Relaxed structures: Fm-3m Al(100) on Pnma LaYO3(100)

6 cells of Al(100) on 1 of LaYO3(100), with [011] along [001]; the film is strained by +4.3% and +0.6% in the plane and −2.4% along its normal. The learned potential PET-MAD placed the film on the substrate, for up to three pairs of terminations. DFT then relaxed up to 6 Å on each side of the interface, with the rest of the substrate held and the rest of the film rigid, and the same atoms of each slab alone.

The interface (36 Al, 12 La, 36 O and 12 Y atoms), relaxed in r2SCAN+rVV10:
96
Lattice="5.8676 0 0 0 8.4871 0 0 0 43.2" pbc="T T F"
O 5.118 0.135 7.261
O 5.119 4.106 7.263
O 2.282 2.12 7.728
La 5.817 6.365 7.912
Y 3.102 0.098 8.122
Y 3.101 4.144 8.123
La 0.062 2.122 8.215
O 3.574 6.364 8.333
O 1.266 4.877 9.285
O 1.265 7.856 9.282
O 4.008 0.545 9.994
O 4.009 3.692 9.994
O 0.772 2.121 10.672
La 2.799 6.365 10.758
Y 0.029 0.01 11.076
Y 0.031 4.232 11.077
La 3.021 2.121 11.437
O 5.147 6.366 11.377
O 1.808 4.83 12.28
O 1.808 7.901 12.28
O 4.741 0.587 12.961
O 4.741 3.657 12.961
O 2.17 2.122 13.776
La 0.093 6.365 13.837
Y 2.934 0 14.14
Y 2.934 4.244 14.14
La 5.774 2.122 14.442
O 3.697 6.365 14.503
O 1.126 4.83 15.318
O 1.126 7.901 15.318
O 4.06 0.587 15.999
O 4.06 3.657 15.999
O 0.764 2.122 16.813
La 2.841 6.365 16.875
Y 0 0 17.177
Y 0 4.244 17.177
La 3.027 2.122 17.479
O 5.104 6.365 17.541
O 1.808 4.83 18.355
O 1.808 7.901 18.355
O 4.741 0.587 19.036
O 4.741 3.657 19.036
O 2.197 2.125 19.887
La 0.107 6.358 19.904
Y 2.941 0.013 20.199
Y 2.943 4.245 20.226
La 5.763 2.136 20.536
O 3.706 6.372 20.547
O 1.119 4.833 21.416
O 1.131 7.885 21.428
O 4.115 0.528 22.072
O 4.126 3.691 22.06
O 0.697 2.129 22.819
La 2.877 6.459 22.87
Y 0.029 0.003 23.311
Y 0.045 4.239 23.324
La 2.942 2.114 23.452
O 5.11 6.36 23.807
O 2.037 8.257 24.202
O 1.946 4.889 24.252
Al 4.884 6.12 25.699
Al 2.157 5.287 26.005
Al 2.002 8.42 26.003
Al 4.67 3.234 26.104
Al 4.858 0.387 26.241
Al 1.754 2.614 26.427
Al 0.474 7.056 27.903
Al 3.404 7.051 27.979
Al 0.353 4.285 28.061
Al 3.341 1.391 28.231
Al 3.347 4.211 28.214
Al 0.371 1.384 28.289
Al 1.854 2.847 30.149
Al 4.81 2.825 30.145
Al 1.855 5.663 30.062
Al 4.813 5.664 30.082
Al 1.873 8.45 30.093
Al 4.79 8.431 30.125
Al 0.4 1.403 32.105
Al 3.334 1.403 32.105
Al 0.4 4.232 32.105
Al 3.334 4.232 32.105
Al 0.4 7.061 32.105
Al 3.334 7.061 32.105
Al 1.866 2.815 34.077
Al 4.8 2.815 34.077
Al 1.866 5.644 34.077
Al 4.8 5.644 34.077
Al 1.866 8.473 34.077
Al 4.8 8.473 34.077
Al 0.398 1.4 36.068
Al 3.331 1.4 36.068
Al 0.398 4.229 36.068
Al 3.331 4.229 36.068
Al 0.398 7.058 36.068
Al 3.331 7.058 36.068

The slab of Pnma LaYO3(100) alone (12 La, 36 O and 12 Y atoms), relaxed in r2SCAN+rVV10:
60
Lattice="5.8676 0 0 0 8.4871 0 0 0 30.24" pbc="T T F"
O 5.118 0.135 6.724
O 5.119 4.106 6.726
O 2.282 2.12 7.191
La 5.817 6.365 7.374
Y 3.102 0.098 7.584
Y 3.101 4.144 7.586
La 0.062 2.122 7.678
O 3.574 6.364 7.795
O 1.266 4.877 8.748
O 1.265 7.856 8.744
O 4.008 0.545 9.457
O 4.009 3.692 9.456
O 0.772 2.121 10.135
La 2.799 6.365 10.22
Y 0.029 0.01 10.539
Y 0.031 4.232 10.54
O 5.147 6.366 10.84
La 3.021 2.121 10.9
O 1.808 4.83 11.743
O 1.808 7.901 11.743
O 4.741 0.587 12.424
O 4.741 3.657 12.424
O 2.17 2.122 13.238
La 0.093 6.365 13.3
Y 2.934 0 13.602
Y 2.934 4.244 13.602
La 5.774 2.122 13.904
O 3.697 6.365 13.966
O 1.126 4.83 14.78
O 1.126 7.901 14.78
O 4.06 0.587 15.461
O 4.06 3.657 15.461
O 0.764 2.122 16.276
La 2.841 6.365 16.337
Y 0 0 16.639
Y 0 4.244 16.639
La 3.027 2.122 16.942
O 5.104 6.365 17.003
O 1.808 4.83 17.818
O 1.808 7.901 17.818
O 4.741 0.587 18.499
O 4.741 3.657 18.499
La 0.085 6.365 19.344
O 2.212 2.121 19.434
Y 2.962 4.254 19.698
Y 2.962 8.476 19.698
La 5.737 2.121 20.025
O 3.701 6.365 20.091
O 1.078 4.777 20.791
O 1.079 7.951 20.792
O 4.197 0.615 21.496
O 4.196 3.626 21.496
O 0.609 2.121 22.497
La 2.986 6.365 22.543
Y 0.157 4.346 22.663
Y 0.157 8.383 22.663
La 2.876 2.121 22.86
O 5.215 6.364 23.066
O 2.172 4.393 23.506
O 2.173 8.336 23.506

The strained slab of Fm-3m Al(100) alone (36 Al atoms), relaxed in r2SCAN+rVV10:
36
Lattice="5.8676 0 0 0 8.4871 0 0 0 23.04" pbc="T T F"
Al 1.845 0.068 6.567
Al 4.779 0.068 6.567
Al 1.845 2.897 6.567
Al 4.779 2.897 6.567
Al 1.845 5.726 6.567
Al 4.779 5.726 6.567
Al 0.379 1.483 8.558
Al 3.313 1.483 8.558
Al 0.379 4.312 8.558
Al 3.313 4.312 8.558
Al 0.379 7.141 8.558
Al 3.313 7.141 8.558
Al 1.846 0.07 10.528
Al 4.78 0.07 10.528
Al 1.846 2.899 10.528
Al 4.78 2.899 10.528
Al 1.846 5.728 10.528
Al 4.78 5.728 10.528
Al 0.379 1.486 12.511
Al 3.313 1.486 12.511
Al 0.379 4.315 12.511
Al 3.313 4.315 12.511
Al 0.379 7.144 12.511
Al 3.313 7.144 12.511
Al 1.846 0.069 14.482
Al 4.779 0.069 14.482
Al 1.846 2.898 14.482
Al 4.779 2.898 14.482
Al 1.846 5.727 14.482
Al 4.779 5.727 14.482
Al 0.377 1.483 16.473
Al 3.311 1.483 16.473
Al 0.377 4.312 16.473
Al 3.311 4.312 16.473
Al 0.377 7.141 16.473
Al 3.311 7.141 16.473
